Relaxed structures from a DFT study of these cases:
- the etch step (*Si)2(*SiCl)GeCl + H(g) → (*Si)2GeHCl + *SiCl• (H• breaking the Ge-Si dimer bond, from the Ge side) on Si0.5Ge0.5(100)-(2×1), with one Cl on each dimer atom
- the etch step H(g) → H (on its neighbour Si), with the surface's Ge-Si parted (the first reaction of H• near the Ge-Si dimer bond of (*Si)2(*SiCl)GeCl) on Si0.5Ge0.5(100)-(2×1), with one Cl on each dimer atom

They can include metastable forms and reference structures, such as a clean host or a free molecule. Learned potentials proposed many of the starting structures, and made any amorphous part.

A slab (Cl8Ge28H17Si28, net moment 1 μB), relaxed in r2SCAN+rVV10 with the first 32 atoms held:
81
Lattice="11.0667 0 0 0 11.0667 0 0 0 25" pbc="T T F"
H 3.596 0.844 6.008
H 9.13 0.837 6.005
H 4.705 1.918 6.013
H 10.255 1.961 6.027
H 0.814 3.578 6.035
H 6.37 3.603 6.013
H 1.926 4.693 6.019
H 7.489 4.716 6.039
H 9.122 6.337 6.039
H 3.593 6.367 6
H 4.722 7.495 6.027
H 10.248 7.492 6.04
H 0.82 9.111 6.042
H 6.348 9.117 6.04
H 1.931 10.231 6.012
H 7.464 10.232 6.009
Ge 2.767 0 6.954
Ge 8.3 0 6.954
Si 0 2.767 6.954
Ge 5.533 2.767 6.954
Ge 2.767 5.533 6.954
Si 8.3 5.533 6.954
Si 0 8.3 6.954
Si 5.533 8.3 6.954
Si 1.383 1.383 8.337
Ge 6.917 1.383 8.337
Si 4.15 4.15 8.337
Ge 9.683 4.15 8.337
Si 1.383 6.917 8.337
Si 6.917 6.917 8.337
Ge 4.15 9.683 8.337
Ge 9.683 9.683 8.337
Si 2.726 2.793 9.667
Si 0.04 5.52 9.694
Ge 5.537 5.532 9.719
Ge 2.753 8.279 9.733
Si 8.27 8.3 9.68
Si 5.541 11.055 9.706
Ge 11.066 0.046 9.763
Ge 8.329 2.744 9.784
Ge 4.106 1.372 11.005
Ge 9.672 6.908 11.006
Si 1.343 4.109 11.093
Si 6.935 4.165 11.069
Si 1.403 9.698 11.059
Ge 6.925 9.688 11.129
Si 9.709 1.403 11.227
Ge 4.163 6.926 11.207
Ge 5.537 2.768 12.378
Si 8.286 5.543 12.381
Ge 0.008 8.336 12.394
Si 2.759 11.032 12.397
Ge 2.711 5.459 12.539
Ge 8.332 0.001 12.631
Si 0.025 2.773 12.576
Si 5.571 8.33 12.582
Si 1.428 1.292 13.822
Si 6.972 6.88 13.816
Si 4.166 9.771 13.827
Ge 4.185 4.099 13.906
Ge 9.624 4.223 13.901
Ge 1.284 6.895 13.898
Si 9.781 9.637 13.91
Ge 6.838 1.442 13.969
Si 5.014 0.459 15.142
Ge 3.255 2.184 15.109
Si 5.957 5.177 15.063
Ge 8.808 7.79 15.093
Ge 2.456 8.662 15.05
Ge 7.662 3.423 15.168
Si 10.532 6.031 15.165
Si 0.098 11.009 15.222
Cl 9.914 1.215 16.262
H 0.865 10.318 16.288
Cl 5.425 5.766 16.947
Cl 2.644 2.627 17.138
Cl 11.012 5.547 17.092
Cl 2.92 8.219 17.108
Cl 8.281 8.348 17.117
Cl 5.477 11.005 17.065
Cl 7.851 3.27 17.326

A slab (Cl8Ge28H17Si28, net moment 1 μB), relaxed in r2SCAN+rVV10 with the first 32 atoms held:
81
Lattice="11.0667 0 0 0 11.0667 0 0 0 25" pbc="T T F"
H 3.596 0.844 6.008
H 9.13 0.837 6.005
H 4.705 1.918 6.013
H 10.255 1.961 6.027
H 0.814 3.578 6.035
H 6.37 3.603 6.013
H 1.926 4.693 6.019
H 7.489 4.716 6.039
H 9.122 6.337 6.039
H 3.593 6.367 6
H 4.722 7.495 6.027
H 10.248 7.492 6.04
H 0.82 9.111 6.042
H 6.348 9.117 6.04
H 1.931 10.231 6.012
H 7.464 10.232 6.009
Ge 2.767 0 6.954
Ge 8.3 0 6.954
Si 0 2.767 6.954
Ge 5.533 2.767 6.954
Ge 2.767 5.533 6.954
Si 8.3 5.533 6.954
Si 0 8.3 6.954
Si 5.533 8.3 6.954
Si 1.383 1.383 8.337
Ge 6.917 1.383 8.337
Si 4.15 4.15 8.337
Ge 9.683 4.15 8.337
Si 1.383 6.917 8.337
Si 6.917 6.917 8.337
Ge 4.15 9.683 8.337
Ge 9.683 9.683 8.337
Ge 0.012 0.033 9.747
Si 2.729 2.801 9.672
Si 0.054 5.508 9.703
Ge 5.545 5.523 9.709
Ge 2.727 8.287 9.738
Si 8.255 8.305 9.679
Si 5.546 11.048 9.715
Ge 8.324 2.769 9.782
Ge 4.114 1.382 11
Ge 9.659 6.899 10.977
Si 1.378 4.12 11.132
Si 6.944 4.192 11.099
Si 1.368 9.688 11.098
Si 9.744 1.424 11.162
Ge 4.142 6.897 11.16
Ge 6.906 9.664 11.16
Ge 5.536 2.786 12.386
Si 8.306 5.586 12.414
Ge 10.998 8.298 12.418
Si 2.761 11.047 12.387
Ge 8.391 0.031 12.542
Si 0.057 2.742 12.561
Ge 2.752 5.476 12.597
Si 5.503 8.256 12.568
Ge 9.659 4.197 13.833
Si 6.931 6.876 13.85
Si 4.108 9.717 13.805
Si 1.461 1.287 13.873
Ge 6.887 1.409 13.878
Ge 1.314 6.964 13.907
Si 9.733 9.673 13.91
Ge 4.221 4.074 13.999
Si 5.121 0.345 15.047
Ge 7.775 3.316 15.127
Si 6.061 5.098 15.14
Ge 7.945 8.644 15.06
Ge 2.252 8.876 15.097
Si 0.474 10.599 15.099
Ge 3.379 2.065 15.154
Si 11.004 5.566 15.232
Cl 1.145 4.345 16.339
Cl 9.88 6.587 16.623
H 7.899 8.643 16.583
Cl 11.032 0.033 17.024
Cl 5.652 10.85 16.951
Cl 5.643 5.66 17.07
Cl 2.756 8.35 17.138
Cl 8.352 2.854 17.163
Cl 3.144 2.195 17.313

A slab (Cl8Ge28H17Si28, net moment 1 μB), relaxed in r2SCAN+rVV10 with the first 32 atoms held:
81
Lattice="11.0667 0 0 0 11.0667 0 0 0 25" pbc="T T F"
H 3.596 0.844 6.008
H 9.13 0.837 6.005
H 4.705 1.918 6.013
H 10.255 1.961 6.027
H 0.814 3.578 6.035
H 6.37 3.603 6.013
H 1.926 4.693 6.019
H 7.489 4.716 6.039
H 9.122 6.337 6.039
H 3.593 6.367 6
H 4.722 7.495 6.027
H 10.248 7.492 6.04
H 0.82 9.111 6.042
H 6.348 9.117 6.04
H 1.931 10.231 6.012
H 7.464 10.232 6.009
Ge 2.767 0 6.954
Ge 8.3 0 6.954
Si 0 2.767 6.954
Ge 5.533 2.767 6.954
Ge 2.767 5.533 6.954
Si 8.3 5.533 6.954
Si 0 8.3 6.954
Si 5.533 8.3 6.954
Si 1.383 1.383 8.337
Ge 6.917 1.383 8.337
Si 4.15 4.15 8.337
Ge 9.683 4.15 8.337
Si 1.383 6.917 8.337
Si 6.917 6.917 8.337
Ge 4.15 9.683 8.337
Ge 9.683 9.683 8.337
Si 2.726 2.805 9.673
Si 0.05 5.511 9.703
Ge 5.542 5.525 9.713
Ge 2.745 8.28 9.737
Si 8.257 8.304 9.678
Si 5.545 11.05 9.712
Ge 0.01 0.036 9.751
Ge 8.33 2.753 9.78
Ge 4.114 1.384 10.995
Ge 9.657 6.902 10.983
Si 1.371 4.124 11.134
Si 6.942 4.172 11.079
Si 1.391 9.694 11.075
Si 9.74 1.415 11.187
Ge 4.147 6.895 11.188
Ge 6.904 9.663 11.154
Ge 5.531 2.786 12.381
Si 8.29 5.564 12.391
Ge 11.029 8.315 12.386
Si 2.762 11.056 12.383
Ge 8.356 0.026 12.563
Si 0.045 2.759 12.576
Ge 2.728 5.486 12.615
Si 5.509 8.283 12.587
Ge 9.653 4.23 13.849
Si 6.917 6.841 13.832
Si 4.099 9.732 13.813
Si 1.46 1.302 13.865
Ge 6.865 1.416 13.893
Ge 1.273 6.966 13.927
Si 9.776 9.692 13.875
Ge 4.208 4.074 13.986
Ge 8.631 7.975 15.042
Si 5.096 0.363 15.061
Ge 7.774 3.319 15.125
Si 6.04 5.08 15.139
Ge 2.249 8.871 15.096
Si 0.494 10.614 15.095
Ge 3.364 2.081 15.155
Si 10.957 5.602 15.297
Cl 1.154 4.337 16.323
H 10.188 6.286 16.365
Cl 5.633 10.86 16.948
Cl 11.048 0.067 17.008
Cl 5.585 5.62 17.06
Cl 2.741 8.362 17.141
Cl 8.132 8.463 17.08
Cl 8.348 2.889 17.166
Cl 3.142 2.205 17.312

A slab (Cl8Ge28H17Si28, net moment 1 μB), relaxed in r2SCAN+rVV10 with the first 32 atoms held:
81
Lattice="11.0667 0 0 0 11.0667 0 0 0 25" pbc="T T F"
H 3.596 0.844 6.008
H 9.13 0.837 6.005
H 4.705 1.918 6.013
H 10.255 1.961 6.027
H 0.814 3.578 6.035
H 6.37 3.603 6.013
H 1.926 4.693 6.019
H 7.489 4.716 6.039
H 9.122 6.337 6.039
H 3.593 6.367 6
H 4.722 7.495 6.027
H 10.248 7.492 6.04
H 0.82 9.111 6.042
H 6.348 9.117 6.04
H 1.931 10.231 6.012
H 7.464 10.232 6.009
Ge 2.767 0 6.954
Ge 8.3 0 6.954
Si 0 2.767 6.954
Ge 5.533 2.767 6.954
Ge 2.767 5.533 6.954
Si 8.3 5.533 6.954
Si 0 8.3 6.954
Si 5.533 8.3 6.954
Si 1.383 1.383 8.337
Ge 6.917 1.383 8.337
Si 4.15 4.15 8.337
Ge 9.683 4.15 8.337
Si 1.383 6.917 8.337
Si 6.917 6.917 8.337
Ge 4.15 9.683 8.337
Ge 9.683 9.683 8.337
Si 2.726 2.804 9.67
Si 0.051 5.511 9.699
Ge 5.547 5.527 9.713
Ge 2.738 8.288 9.737
Si 8.256 8.304 9.682
Si 5.544 11.05 9.711
Ge 0.007 0.032 9.752
Ge 8.324 2.759 9.782
Ge 4.113 1.383 10.995
Ge 9.661 6.897 10.98
Si 1.37 4.123 11.126
Si 6.946 4.183 11.092
Si 1.379 9.69 11.089
Si 9.72 1.403 11.179
Ge 4.16 6.918 11.174
Ge 6.901 9.667 11.157
Ge 5.538 2.778 12.38
Si 8.311 5.565 12.407
Ge 11.024 8.294 12.402
Si 2.767 11.05 12.384
Si 0.036 2.738 12.544
Ge 8.352 0.018 12.581
Ge 2.749 5.496 12.576
Si 5.516 8.29 12.602
Si 1.433 1.293 13.833
Ge 9.668 4.198 13.849
Si 6.954 6.859 13.844
Si 4.102 9.752 13.846
Ge 6.847 1.414 13.926
Ge 4.219 4.104 13.949
Ge 1.311 6.953 13.918
Si 9.761 9.655 13.89
Si 5.019 0.44 15.107
Ge 3.281 2.17 15.115
Ge 7.766 3.329 15.134
Si 6.043 5.103 15.133
Ge 2.242 8.877 15.101
Si 0.474 10.61 15.09
Si 10.773 5.796 15.204
Ge 8.162 8.441 15.185
H 7.139 9.444 15.731
Cl 0.537 4.948 16.87
Cl 11.011 0.076 16.996
Cl 5.568 5.671 17.043
Cl 8.999 7.59 17.016
Cl 5.442 11.055 17.064
Cl 2.862 2.518 17.208
Cl 8.291 2.884 17.184
Cl 2.732 8.389 17.151
